Relaxed structures from a DFT study of Mo(NtBu)2(NMe2)2 adsorbed on TiN(111), with a full layer of NH in the places of the next N

They can include metastable forms and reference structures, such as a clean host or a free molecule. Learned potentials proposed many of the starting structures, and made any amorphous part.

A slab (C12H49MoN80O19Ti76), relaxed in r2SCAN+rVV10 with the first 76 atoms held:
237
Lattice="13.0203 0 0 -6.5102 11.2759 0 0 0 34" pbc="T T F"
O 1.713 0.198 5
O 6.853 0.791 5
O 11.992 1.385 5
O 4.112 1.978 5
O 9.251 2.572 5
O 1.371 3.165 5
O 6.51 3.759 5
O -1.371 4.352 5
O 3.769 4.946 5
O 8.909 5.539 5
O 1.028 6.133 5
O 6.168 6.726 5
O -1.713 7.319 5
O 3.426 7.913 5
O -4.454 8.506 5
O 0.685 9.1 5
O 5.825 9.693 5
O -2.056 10.287 5
O 3.084 10.88 5
Ti 3.426 0.396 5.95
Ti 8.566 0.989 5.95
Ti 0.685 1.583 5.95
Ti 5.825 2.176 5.95
Ti 10.964 2.769 5.95
Ti 3.084 3.363 5.95
Ti 8.223 3.957 5.95
Ti 0.343 4.55 5.95
Ti 5.482 5.143 5.95
Ti -2.398 5.737 5.95
Ti 2.741 6.33 5.95
Ti 7.881 6.924 5.95
Ti 0 7.517 5.95
Ti 5.14 8.111 5.95
Ti -2.741 8.704 5.95
Ti 2.398 9.298 5.95
Ti -5.482 9.891 5.95
Ti -0.343 10.485 5.95
Ti 4.797 11.078 5.95
N 0 0 7.17
N 5.14 0.594 7.17
N 10.279 1.187 7.17
N 2.398 1.78 7.17
N 7.538 2.374 7.17
N -0.343 2.967 7.17
N 4.797 3.561 7.17
N 9.937 4.154 7.17
N 2.056 4.748 7.17
N 7.195 5.341 7.17
N -0.685 5.935 7.17
N 4.454 6.528 7.17
N -3.426 7.122 7.17
N 1.713 7.715 7.17
N 6.853 8.309 7.17
N -1.028 8.902 7.17
N 4.112 9.495 7.17
N -3.769 10.089 7.17
N 1.371 10.682 7.17
Ti 1.713 0.198 8.389
Ti 6.853 0.791 8.389
Ti 11.992 1.385 8.389
Ti 4.112 1.978 8.389
Ti 9.251 2.572 8.389
Ti 1.371 3.165 8.389
Ti 6.51 3.759 8.389
Ti -1.371 4.352 8.389
Ti 3.769 4.946 8.389
Ti 8.909 5.539 8.389
Ti 1.028 6.133 8.389
Ti 6.168 6.726 8.389
Ti -1.713 7.319 8.389
Ti 3.426 7.913 8.389
Ti -4.454 8.506 8.389
Ti 0.685 9.1 8.389
Ti 5.825 9.693 8.389
Ti -2.056 10.287 8.389
Ti 3.084 10.88 8.389
N 3.427 0.396 9.61
N 8.568 0.989 9.609
N 0.687 1.583 9.61
N 5.826 2.176 9.609
N 10.965 2.77 9.609
N 3.084 3.363 9.61
N 8.225 3.957 9.609
N 0.345 4.55 9.61
N 5.483 5.144 9.61
N -2.397 5.737 9.609
N 2.743 6.33 9.61
N 7.881 6.923 9.61
N 0.001 7.518 9.609
N 5.139 8.11 9.609
N -2.74 8.705 9.609
N 2.399 9.298 9.61
N -5.481 9.891 9.609
N -0.342 10.484 9.609
N 4.797 11.078 9.609
Ti 0.001 0 10.828
Ti 5.14 0.591 10.829
Ti 10.281 1.188 10.835
Ti 2.402 1.781 10.833
Ti 7.543 2.375 10.828
Ti -0.34 2.968 10.829
Ti 4.797 3.563 10.831
Ti 9.939 4.154 10.834
Ti 2.059 4.747 10.837
Ti 7.198 5.34 10.832
Ti -0.681 5.935 10.828
Ti 4.457 6.527 10.836
Ti -3.426 7.123 10.826
Ti 1.717 7.715 10.83
Ti 6.854 8.309 10.83
Ti -1.027 8.902 10.835
Ti 4.115 9.494 10.831
Ti -3.767 10.09 10.833
Ti 1.372 10.684 10.831
N 1.715 0.199 12.049
N 6.856 0.787 12.046
N 11.995 1.386 12.049
N 4.109 1.976 12.047
N 6.514 3.762 12.047
N -1.367 4.352 12.048
N 8.907 5.54 12.049
N 1.029 6.133 12.05
N -1.713 7.32 12.046
N -4.454 8.504 12.047
N 5.824 9.693 12.048
N 3.084 10.88 12.05
N 9.251 2.573 12.055
N 1.374 3.164 12.053
N 3.772 4.943 12.058
N 6.168 6.724 12.053
N 3.427 7.913 12.051
N 0.687 9.101 12.05
N -2.055 10.289 12.055
Ti 5.828 2.172 13.249
Ti 3.432 0.393 13.293
Ti 8.569 0.994 13.289
Ti 0.688 1.583 13.282
Ti 10.966 2.772 13.284
Ti 3.088 3.363 13.297
Ti 8.225 3.952 13.294
Ti 0.341 4.55 13.281
Ti 5.482 5.14 13.295
Ti -2.395 5.745 13.271
Ti 2.743 6.33 13.283
Ti 7.88 6.922 13.283
Ti 0.006 7.516 13.279
Ti 5.141 8.112 13.283
Ti -2.742 8.706 13.282
Ti 2.399 9.299 13.282
Ti -5.486 9.892 13.272
Ti -0.345 10.485 13.292
Ti 4.799 11.076 13.278
N 10.284 1.185 14.348
N 4.804 3.552 14.348
N 9.942 4.162 14.344
N -1.027 8.897 14.346
N -3.776 10.086 14.346
N 0.001 -0.001 14.353
N 5.145 0.598 14.358
N 2.401 1.777 14.36
N 7.533 2.372 14.357
N -0.343 2.968 14.357
N 2.054 4.747 14.357
N 7.198 5.338 14.361
N -0.685 5.936 14.353
N 4.456 6.53 14.357
N -3.425 7.122 14.354
N 1.714 7.715 14.356
N 6.854 8.31 14.352
N 4.112 9.496 14.355
N 1.372 10.684 14.354
H 4.911 3.419 15.347
H 5.194 0.679 15.37
H 10.321 1.172 15.36
H 2.402 1.755 15.374
H 7.437 2.348 15.368
H -0.331 2.968 15.371
H 9.98 4.219 15.354
H 2.043 4.765 15.371
H 7.212 5.332 15.376
H -0.684 5.934 15.368
H 4.449 6.549 15.372
H -3.426 7.116 15.369
H 1.716 7.72 15.371
H 6.856 8.31 15.367
H -1.028 8.857 15.358
H 4.112 9.498 15.37
H -3.835 10.066 15.357
H 1.383 10.692 15.367
H 6.514 11.266 15.368
H 9.23 2.765 16.561
H -2.24 10.331 16.596
H 3.407 3.358 16.756
H 5.289 4.832 16.797
H 0.242 9.891 16.875
H 8.969 0.271 16.969
H 10.834 2.749 17.308
H -2.616 8.775 17.354
C 9.764 2.857 17.508
H -0.134 8.326 17.618
C -2.425 9.834 17.55
H 10.595 0.254 17.678
H 3.426 1.862 17.713
C 3.713 2.914 17.713
C 5.606 4.412 17.762
H 6.695 4.451 17.814
C 0.026 9.389 17.82
C 9.532 0.393 17.897
N 5.148 3.041 17.903
H 9.583 3.853 17.918
H -3.316 10.272 18.007
C 9.281 1.782 18.487
H 3.15 3.426 18.509
H 0.892 9.493 18.475
C -1.213 10.006 18.473
H 5.199 5.061 18.553
H 2.707 10.895 18.599
N 5.487 0.138 18.693
N 7.877 1.992 18.721
Mo 6.157 1.737 18.993
H 11.089 1.764 19.684
H -1.626 8.26 19.691
C 10.017 1.92 19.826
C -1.479 9.334 19.825
H 9.864 2.916 20.244
H -2.374 9.751 20.29
H 9.646 1.182 20.54
H -0.634 9.492 20.498
N 5.859 2.1 20.9
H 4.139 0.907 21.029
H 7.532 3.339 21.138
C 4.783 1.507 21.669
C 6.728 2.909 21.731
H 4.17 2.283 22.146
H 6.166 3.728 22.202
H 5.179 0.863 22.468
H 7.17 2.308 22.539

A slab (C12H49MoN80O19Ti76), relaxed in r2SCAN+rVV10 with the first 76 atoms held:
237
Lattice="13.0203 0 0 -6.5102 11.2759 0 0 0 34" pbc="T T F"
O 1.713 0.198 5
O 6.853 0.791 5
O 11.992 1.385 5
O 4.112 1.978 5
O 9.251 2.572 5
O 1.371 3.165 5
O 6.51 3.759 5
O -1.371 4.352 5
O 3.769 4.946 5
O 8.909 5.539 5
O 1.028 6.133 5
O 6.168 6.726 5
O -1.713 7.319 5
O 3.426 7.913 5
O -4.454 8.506 5
O 0.685 9.1 5
O 5.825 9.693 5
O -2.056 10.287 5
O 3.084 10.88 5
Ti 3.426 0.396 5.95
Ti 8.566 0.989 5.95
Ti 0.685 1.583 5.95
Ti 5.825 2.176 5.95
Ti 10.964 2.769 5.95
Ti 3.084 3.363 5.95
Ti 8.223 3.957 5.95
Ti 0.343 4.55 5.95
Ti 5.482 5.143 5.95
Ti -2.398 5.737 5.95
Ti 2.741 6.33 5.95
Ti 7.881 6.924 5.95
Ti 0 7.517 5.95
Ti 5.14 8.111 5.95
Ti -2.741 8.704 5.95
Ti 2.398 9.298 5.95
Ti -5.482 9.891 5.95
Ti -0.343 10.485 5.95
Ti 4.797 11.078 5.95
N 0 0 7.17
N 5.14 0.594 7.17
N 10.279 1.187 7.17
N 2.398 1.78 7.17
N 7.538 2.374 7.17
N -0.343 2.967 7.17
N 4.797 3.561 7.17
N 9.937 4.154 7.17
N 2.056 4.748 7.17
N 7.195 5.341 7.17
N -0.685 5.935 7.17
N 4.454 6.528 7.17
N -3.426 7.122 7.17
N 1.713 7.715 7.17
N 6.853 8.309 7.17
N -1.028 8.902 7.17
N 4.112 9.495 7.17
N -3.769 10.089 7.17
N 1.371 10.682 7.17
Ti 1.713 0.198 8.389
Ti 6.853 0.791 8.389
Ti 11.992 1.385 8.389
Ti 4.112 1.978 8.389
Ti 9.251 2.572 8.389
Ti 1.371 3.165 8.389
Ti 6.51 3.759 8.389
Ti -1.371 4.352 8.389
Ti 3.769 4.946 8.389
Ti 8.909 5.539 8.389
Ti 1.028 6.133 8.389
Ti 6.168 6.726 8.389
Ti -1.713 7.319 8.389
Ti 3.426 7.913 8.389
Ti -4.454 8.506 8.389
Ti 0.685 9.1 8.389
Ti 5.825 9.693 8.389
Ti -2.056 10.287 8.389
Ti 3.084 10.88 8.389
N 3.428 0.395 9.609
N 8.567 0.989 9.609
N 0.685 1.583 9.61
N 5.825 2.176 9.608
N 10.966 2.77 9.61
N 3.083 3.364 9.609
N 8.224 3.958 9.609
N 0.343 4.55 9.61
N 5.483 5.145 9.609
N -2.398 5.737 9.61
N 2.742 6.33 9.61
N 7.882 6.925 9.611
N 0.001 7.517 9.61
N 5.141 8.111 9.61
N -2.74 8.704 9.61
N 2.399 9.298 9.609
N -5.481 9.89 9.61
N -0.341 10.485 9.609
N 4.798 11.078 9.61
Ti 0.003 -0.001 10.832
Ti 5.144 0.593 10.831
Ti 10.282 1.186 10.83
Ti 2.401 1.781 10.826
Ti 7.54 2.374 10.826
Ti -0.34 2.968 10.835
Ti 4.799 3.562 10.827
Ti 9.939 4.155 10.833
Ti 2.057 4.748 10.833
Ti 7.196 5.344 10.831
Ti -0.682 5.933 10.832
Ti 4.455 6.53 10.831
Ti -3.427 7.123 10.833
Ti 1.718 7.716 10.831
Ti 6.855 8.309 10.835
Ti -1.024 8.905 10.829
Ti 4.114 9.496 10.832
Ti -3.768 10.09 10.835
Ti 1.374 10.683 10.832
N 1.712 0.197 12.049
N 6.854 0.79 12.05
N 4.111 1.981 12.043
N 9.253 2.57 12.046
N 6.509 3.76 12.044
N 3.77 4.947 12.049
N -1.713 7.32 12.046
N 0.686 9.102 12.05
N 11.992 1.384 12.051
N 1.37 3.167 12.052
N -1.368 4.353 12.056
N 8.909 5.543 12.051
N 1.029 6.13 12.051
N 6.17 6.726 12.052
N 3.427 7.914 12.051
N -4.453 8.505 12.057
N 5.828 9.694 12.053
N -2.051 10.285 12.05
N 3.086 10.88 12.05
Ti 3.426 0.399 13.268
Ti 8.566 0.993 13.278
Ti 0.691 1.578 13.275
Ti 5.826 2.181 13.273
Ti 10.966 2.768 13.286
Ti 3.084 3.363 13.28
Ti 8.219 3.958 13.267
Ti 0.339 4.555 13.303
Ti 5.48 5.146 13.28
Ti -2.395 5.736 13.287
Ti 2.741 6.333 13.282
Ti 7.889 6.923 13.3
Ti 0.002 7.516 13.271
Ti 5.139 8.11 13.276
Ti -2.735 8.704 13.287
Ti 2.4 9.297 13.283
Ti -5.48 9.888 13.293
Ti -0.345 10.484 13.297
Ti 4.799 11.078 13.286
N 5.136 0.602 14.343
N 7.537 2.377 14.35
N 9.928 4.149 14.336
N -3.763 10.094 14.348
N 0.002 0 14.359
N 10.278 1.188 14.358
N 2.402 1.779 14.352
N -0.341 2.963 14.357
N 4.798 3.56 14.353
N 2.06 4.747 14.356
N 7.195 5.337 14.355
N -0.685 5.939 14.354
N 4.455 6.528 14.356
N -3.419 7.119 14.366
N 1.712 7.716 14.355
N 6.851 8.307 14.359
N -1.027 8.898 14.354
N 4.112 9.496 14.357
N 1.372 10.683 14.355
H 9.869 4.146 15.346
H 5.094 0.66 15.352
H 10.281 1.184 15.373
H 2.406 1.773 15.367
H 7.537 2.381 15.364
H -0.305 2.903 15.369
H 4.804 3.56 15.367
H 2.108 4.761 15.369
H 7.178 5.297 15.368
H -0.723 6.019 15.37
H 4.46 6.529 15.37
H -3.348 7.166 15.38
H 1.676 7.709 15.37
H 6.797 8.293 15.372
H -0.956 8.823 15.365
H 4.123 9.485 15.372
H -3.702 10.114 15.359
H 1.435 10.691 15.367
H -6.499 11.274 15.374
H -0.235 10.867 16.634
H -1.611 4.057 16.685
H -4.882 9.29 16.738
H 7.874 6.796 16.91
H 0.666 4.63 16.963
H -1.867 10.303 17.018
H -2.89 5.176 17.209
H 1.694 9.484 17.275
C -0.853 10.394 17.406
C -1.913 4.767 17.466
N -0.936 5.836 17.563
N -0.319 9.086 17.737
C 0.394 5.305 17.787
H 1.14 6.104 17.809
C -4.939 9.383 17.824
C 7.753 6.906 17.991
N -3.067 7.887 18.105
C 1.075 9.168 18.128
H 7.041 9.577 18.099
H -4.332 10.236 18.136
H 6.693 7.058 18.209
H -0.864 11.057 18.285
H -2.004 4.21 18.412
Mo -1.37 7.568 18.43
H 8.079 5.983 18.476
C -4.442 8.097 18.495
H 1.448 8.199 18.464
H 0.462 4.742 18.732
H 1.224 9.889 18.946
C -4.551 8.22 20.015
N -1.005 7.39 20.135
H 7.428 8.36 20.313
H -3.968 9.073 20.365
H -4.163 7.321 20.496
H 1.058 6.135 21.254
H 1.283 7.884 21.41
H -1.25 5.125 21.524
C -0.784 7.241 21.544
C 0.718 7.027 21.781
H -2.635 6.166 21.888
H -0.713 9.379 21.883
C -1.566 6.026 22.054
H -2.317 8.665 22.111
C -1.249 8.51 22.268
H 0.927 6.906 22.846
H -1.396 5.881 23.124
H -1.06 8.429 23.341

A slab (C12H49MoN80O19Ti76), relaxed in r2SCAN+rVV10 with the first 76 atoms held:
237
Lattice="13.0203 0 0 -6.5102 11.2759 0 0 0 34" pbc="T T F"
O 1.713 0.198 5
O 6.853 0.791 5
O 11.992 1.385 5
O 4.112 1.978 5
O 9.251 2.572 5
O 1.371 3.165 5
O 6.51 3.759 5
O -1.371 4.352 5
O 3.769 4.946 5
O 8.909 5.539 5
O 1.028 6.133 5
O 6.168 6.726 5
O -1.713 7.319 5
O 3.426 7.913 5
O -4.454 8.506 5
O 0.685 9.1 5
O 5.825 9.693 5
O -2.056 10.287 5
O 3.084 10.88 5
Ti 3.426 0.396 5.95
Ti 8.566 0.989 5.95
Ti 0.685 1.583 5.95
Ti 5.825 2.176 5.95
Ti 10.964 2.769 5.95
Ti 3.084 3.363 5.95
Ti 8.223 3.957 5.95
Ti 0.343 4.55 5.95
Ti 5.482 5.143 5.95
Ti -2.398 5.737 5.95
Ti 2.741 6.33 5.95
Ti 7.881 6.924 5.95
Ti 0 7.517 5.95
Ti 5.14 8.111 5.95
Ti -2.741 8.704 5.95
Ti 2.398 9.298 5.95
Ti -5.482 9.891 5.95
Ti -0.343 10.485 5.95
Ti 4.797 11.078 5.95
N 0 0 7.17
N 5.14 0.594 7.17
N 10.279 1.187 7.17
N 2.398 1.78 7.17
N 7.538 2.374 7.17
N -0.343 2.967 7.17
N 4.797 3.561 7.17
N 9.937 4.154 7.17
N 2.056 4.748 7.17
N 7.195 5.341 7.17
N -0.685 5.935 7.17
N 4.454 6.528 7.17
N -3.426 7.122 7.17
N 1.713 7.715 7.17
N 6.853 8.309 7.17
N -1.028 8.902 7.17
N 4.112 9.495 7.17
N -3.769 10.089 7.17
N 1.371 10.682 7.17
Ti 1.713 0.198 8.389
Ti 6.853 0.791 8.389
Ti 11.992 1.385 8.389
Ti 4.112 1.978 8.389
Ti 9.251 2.572 8.389
Ti 1.371 3.165 8.389
Ti 6.51 3.759 8.389
Ti -1.371 4.352 8.389
Ti 3.769 4.946 8.389
Ti 8.909 5.539 8.389
Ti 1.028 6.133 8.389
Ti 6.168 6.726 8.389
Ti -1.713 7.319 8.389
Ti 3.426 7.913 8.389
Ti -4.454 8.506 8.389
Ti 0.685 9.1 8.389
Ti 5.825 9.693 8.389
Ti -2.056 10.287 8.389
Ti 3.084 10.88 8.389
N 3.427 0.396 9.61
N 8.567 0.989 9.609
N 0.686 1.583 9.609
N 5.825 2.176 9.61
N 10.965 2.77 9.609
N 3.085 3.363 9.609
N 8.223 3.957 9.609
N 0.343 4.551 9.609
N 5.483 5.144 9.61
N -2.397 5.737 9.61
N 2.742 6.331 9.61
N 7.881 6.924 9.609
N 0 7.518 9.61
N 5.141 8.111 9.61
N -2.739 8.704 9.611
N 2.399 9.297 9.61
N -5.481 9.891 9.61
N -0.342 10.484 9.61
N 4.798 11.078 9.61
Ti 0.001 -0.001 10.833
Ti 5.142 0.593 10.83
Ti 10.282 1.189 10.83
Ti 2.4 1.781 10.831
Ti 7.541 2.373 10.828
Ti -0.341 2.969 10.829
Ti 4.798 3.563 10.834
Ti 9.938 4.154 10.83
Ti 2.057 4.747 10.831
Ti 7.198 5.341 10.832
Ti -0.683 5.936 10.832
Ti 4.459 6.527 10.83
Ti -3.425 7.122 10.828
Ti 1.712 7.716 10.831
Ti 6.855 8.31 10.836
Ti -1.023 8.901 10.839
Ti 4.115 9.496 10.831
Ti -3.765 10.089 10.83
Ti 1.372 10.683 10.832
N 1.715 0.198 12.049
N 6.853 0.791 12.048
N 11.991 1.385 12.05
N 4.112 1.978 12.05
N 9.253 2.572 12.049
N 1.372 3.165 12.049
N 6.511 3.76 12.05
N -1.371 4.351 12.047
N 8.91 5.54 12.048
N 1.026 6.135 12.05
N 3.43 7.915 12.045
N -4.451 8.507 12.049
N 3.086 10.88 12.048
N 3.772 4.945 12.051
N 6.166 6.725 12.054
N -1.71 7.319 12.055
N 0.685 9.097 12.057
N 5.823 9.694 12.055
N -2.055 10.288 12.053
Ti 3.429 0.397 13.285
Ti 8.569 0.993 13.274
Ti 0.686 1.587 13.276
Ti 5.829 2.175 13.275
Ti 10.966 2.77 13.285
Ti 3.084 3.365 13.289
Ti 8.224 3.955 13.279
Ti 0.345 4.549 13.275
Ti 5.483 5.149 13.296
Ti -2.399 5.738 13.276
Ti 2.746 6.327 13.264
Ti 7.883 6.922 13.276
Ti 0.008 7.515 13.309
Ti 5.141 8.113 13.295
Ti -2.744 8.703 13.284
Ti 2.392 9.296 13.277
Ti -5.482 9.897 13.281
Ti -0.341 10.483 13.287
Ti 4.796 11.075 13.29
N 0.003 0.005 14.349
N 4.799 3.557 14.344
N 2.056 4.75 14.35
N 6.858 8.31 14.342
N 1.374 10.688 14.348
N 5.142 0.595 14.357
N 10.278 1.186 14.356
N 2.398 1.78 14.353
N 7.539 2.374 14.352
N -0.342 2.968 14.354
N 9.938 4.155 14.354
N 7.199 5.341 14.357
N -0.686 5.928 14.355
N 4.452 6.531 14.363
N -3.429 7.12 14.356
N 1.723 7.711 14.356
N -1.03 8.902 14.361
N 4.105 9.492 14.359
N -3.77 10.089 14.358
H 0.009 0.029 15.362
H 5.152 0.593 15.372
H 10.281 1.185 15.371
H 2.385 1.775 15.367
H 7.55 2.374 15.367
H -0.331 2.966 15.368
H 4.829 3.505 15.354
H 9.935 4.153 15.368
H 2.025 4.824 15.361
H 7.24 5.333 15.371
H -0.719 5.863 15.366
H 4.402 6.552 15.378
H -3.428 7.106 15.37
H 1.869 7.652 15.359
H 6.923 8.302 15.352
H -1.049 8.908 15.376
H 4.024 9.467 15.37
H -3.767 10.089 15.373
H 1.403 10.737 15.36
H 3.143 3.632 16.641
H 5.694 9.534 16.565
H 0.253 7.042 16.723
H 1.117 9.191 16.7
H 5.49 4.763 16.836
H 6.608 7.13 17.004
H 3.73 2.167 17.442
H 7.035 10.291 17.437
H 6.026 3.194 17.475
C 3.311 3.164 17.613
H 2.563 9.618 17.646
C 6.046 9.836 17.552
C 5.612 4.17 17.746
H 0.997 5.754 17.697
C 0.733 6.812 17.684
H 8.024 7.989 17.652
C 1.636 9.042 17.658
N 1.919 7.632 17.854
C 7.05 7.561 17.906
H 5.361 10.587 17.953
H 2.349 3.058 18.119
H 6.325 4.683 18.392
C 4.269 4.01 18.462
H -0.009 6.994 18.477
C 6.124 8.629 18.495
H 0.988 9.445 18.452
H 7.202 6.755 18.626
N 3.664 5.297 18.683
N 4.798 8.102 18.676
Mo 3.438 7.021 18.959
H 4.956 2.36 19.691
C 4.483 3.336 19.823
H -5.345 9.457 19.768
C 6.656 9.075 19.864
H 3.53 3.191 20.333
H 6.028 9.865 20.279
H 5.124 3.954 20.454
H 6.66 8.233 20.558
N 2.993 7.199 20.864
H 3.699 9.166 21.029
H 2.226 5.259 21.067
C 2.423 6.14 21.673
C 3.272 8.383 21.652
H 1.479 6.463 22.133
H 2.355 8.769 22.115
H 3.105 5.859 22.489
H 3.98 8.156 22.463

A slab (C12H49MoN80O19Ti76), relaxed in r2SCAN+rVV10 with the first 76 atoms held:
237
Lattice="13.0203 0 0 -6.5102 11.2759 0 0 0 34" pbc="T T F"
O 1.713 0.198 5
O 6.853 0.791 5
O 11.992 1.385 5
O 4.112 1.978 5
O 9.251 2.572 5
O 1.371 3.165 5
O 6.51 3.759 5
O -1.371 4.352 5
O 3.769 4.946 5
O 8.909 5.539 5
O 1.028 6.133 5
O 6.168 6.726 5
O -1.713 7.319 5
O 3.426 7.913 5
O -4.454 8.506 5
O 0.685 9.1 5
O 5.825 9.693 5
O -2.056 10.287 5
O 3.084 10.88 5
Ti 3.426 0.396 5.95
Ti 8.566 0.989 5.95
Ti 0.685 1.583 5.95
Ti 5.825 2.176 5.95
Ti 10.964 2.769 5.95
Ti 3.084 3.363 5.95
Ti 8.223 3.957 5.95
Ti 0.343 4.55 5.95
Ti 5.482 5.143 5.95
Ti -2.398 5.737 5.95
Ti 2.741 6.33 5.95
Ti 7.881 6.924 5.95
Ti 0 7.517 5.95
Ti 5.14 8.111 5.95
Ti -2.741 8.704 5.95
Ti 2.398 9.298 5.95
Ti -5.482 9.891 5.95
Ti -0.343 10.485 5.95
Ti 4.797 11.078 5.95
N 0 0 7.17
N 5.14 0.594 7.17
N 10.279 1.187 7.17
N 2.398 1.78 7.17
N 7.538 2.374 7.17
N -0.343 2.967 7.17
N 4.797 3.561 7.17
N 9.937 4.154 7.17
N 2.056 4.748 7.17
N 7.195 5.341 7.17
N -0.685 5.935 7.17
N 4.454 6.528 7.17
N -3.426 7.122 7.17
N 1.713 7.715 7.17
N 6.853 8.309 7.17
N -1.028 8.902 7.17
N 4.112 9.495 7.17
N -3.769 10.089 7.17
N 1.371 10.682 7.17
Ti 1.713 0.198 8.389
Ti 6.853 0.791 8.389
Ti 11.992 1.385 8.389
Ti 4.112 1.978 8.389
Ti 9.251 2.572 8.389
Ti 1.371 3.165 8.389
Ti 6.51 3.759 8.389
Ti -1.371 4.352 8.389
Ti 3.769 4.946 8.389
Ti 8.909 5.539 8.389
Ti 1.028 6.133 8.389
Ti 6.168 6.726 8.389
Ti -1.713 7.319 8.389
Ti 3.426 7.913 8.389
Ti -4.454 8.506 8.389
Ti 0.685 9.1 8.389
Ti 5.825 9.693 8.389
Ti -2.056 10.287 8.389
Ti 3.084 10.88 8.389
N 3.426 0.396 9.61
N 8.566 0.99 9.61
N 0.686 1.583 9.61
N 5.826 2.176 9.61
N 10.965 2.77 9.61
N 3.084 3.362 9.61
N 8.224 3.957 9.61
N 0.344 4.55 9.61
N 5.484 5.143 9.609
N -2.398 5.737 9.61
N 2.742 6.33 9.609
N 7.883 6.923 9.61
N 0.001 7.518 9.61
N 5.14 8.112 9.609
N -2.741 8.704 9.609
N 2.399 9.299 9.609
N -5.482 9.892 9.61
N -0.342 10.486 9.609
N 4.798 11.078 9.61
Ti 0.002 0.001 10.832
Ti 5.141 0.594 10.831
Ti 10.279 1.185 10.83
Ti 2.398 1.781 10.837
Ti 7.538 2.375 10.831
Ti -0.338 2.967 10.832
Ti 4.798 3.56 10.829
Ti 9.937 4.157 10.831
Ti 2.059 4.747 10.832
Ti 7.197 5.342 10.835
Ti -0.683 5.935 10.832
Ti 4.458 6.527 10.827
Ti -3.424 7.121 10.834
Ti 1.716 7.717 10.826
Ti 6.857 8.308 10.826
Ti -1.028 8.904 10.829
Ti 4.112 9.496 10.833
Ti -3.767 10.091 10.834
Ti 1.373 10.683 10.834
N 11.994 1.383 12.05
N 9.249 2.573 12.047
N -1.368 4.355 12.049
N 3.771 4.945 12.048
N 1.029 6.132 12.047
N 6.169 6.726 12.047
N 3.425 7.913 12.046
N -4.456 8.507 12.05
N 0.687 9.099 12.047
N 5.826 9.695 12.048
N -2.056 10.287 12.049
N 1.711 0.199 12.055
N 6.853 0.794 12.05
N 4.115 1.979 12.051
N 1.37 3.165 12.056
N 6.513 3.757 12.052
N 8.912 5.538 12.056
N -1.713 7.318 12.051
N 3.084 10.881 12.055
Ti 3.428 0.393 13.28
Ti 8.568 0.99 13.284
Ti 0.688 1.582 13.297
Ti 5.828 2.178 13.288
Ti 10.967 2.772 13.267
Ti 3.085 3.365 13.282
Ti 8.231 3.958 13.295
Ti 0.346 4.543 13.291
Ti 5.479 5.142 13.276
Ti -2.399 5.734 13.297
Ti 2.743 6.337 13.275
Ti 7.881 6.923 13.282
Ti 0.002 7.521 13.275
Ti 5.146 8.106 13.268
Ti -2.738 8.706 13.28
Ti 2.4 9.3 13.287
Ti -5.482 9.892 13.285
Ti -0.348 10.487 13.273
Ti 4.79 11.083 13.289
N 10.281 1.194 14.348
N -0.677 5.937 14.343
N 4.455 6.529 14.35
N 4.117 9.489 14.344
N 5.14 0.592 14.357
N 2.404 1.779 14.355
N 7.543 2.373 14.364
N -0.345 2.968 14.36
N 4.797 3.562 14.358
N 9.94 4.151 14.353
N 2.059 4.753 14.353
N 7.191 5.342 14.351
N -3.426 7.125 14.356
N 1.714 7.716 14.356
N 6.852 8.308 14.356
N -1.025 8.903 14.352
N -3.768 10.087 14.355
N 1.367 10.682 14.352
N 6.506 11.273 14.357
H 5.135 0.588 15.372
H 10.244 1.287 15.359
H 2.464 1.784 15.367
H 7.573 2.372 15.378
H -0.422 2.923 15.374
H 4.798 3.565 15.373
H 10.014 4.082 15.369
H 2.091 4.787 15.366
H 7.151 5.327 15.364
H -0.622 5.937 15.353
H 4.46 6.527 15.364
H -3.455 7.17 15.369
H 1.716 7.712 15.371
H 6.85 8.305 15.371
H -1.021 8.903 15.366
H 4.171 9.418 15.352
H -3.766 10.089 15.37
H 1.298 10.672 15.363
H 6.458 11.255 15.37
H 3.036 10.634 16.549
H 1.409 3.255 16.749
H -2.123 6.105 16.743
H 1.159 0.745 16.786
H 8.635 5.441 16.906
H 4.672 11.146 16.983
H -0.826 5.01 17.277
H 7.619 0.669 17.381
C 3.655 11.037 17.36
N 10.253 4.279 17.547
C -1.824 5.381 17.513
H 8.182 3.932 17.696
C 8.897 4.758 17.727
N 9.646 1.044 17.793
C 1.58 3.222 17.827
C 1.246 0.739 17.874
H 2.649 3.076 18.007
H 2.293 0.563 18.134
N -0.614 2.26 18.091
C 8.267 0.938 18.228
H 3.655 10.309 18.185
H 1.284 4.181 18.259
H -5.864 11.194 18.27
Mo 10.712 2.567 18.443
C 0.772 2.078 18.454
H -1.78 5.913 18.476
H 7.907 1.885 18.636
H 8.766 5.297 18.679
H 8.147 0.169 19.005
C 0.93 2.08 19.974
N 10.377 2.8 20.148
H 1.982 1.968 20.248
H 0.363 1.257 20.412
H 0.554 3.015 20.392
H 8.149 3.753 21.236
H -2.802 5.208 21.282
C 10.179 3.057 21.546
H 8.274 2.024 21.601
H -1.223 4.496 21.646
C 8.674 3.011 21.841
C -2.288 4.449 21.876
H 10.548 0.999 22.11
H -1.042 2.038 22.196
C 10.905 1.995 22.378
H 8.481 3.219 22.896
H -2.429 4.679 22.935
H 10.725 2.156 23.443
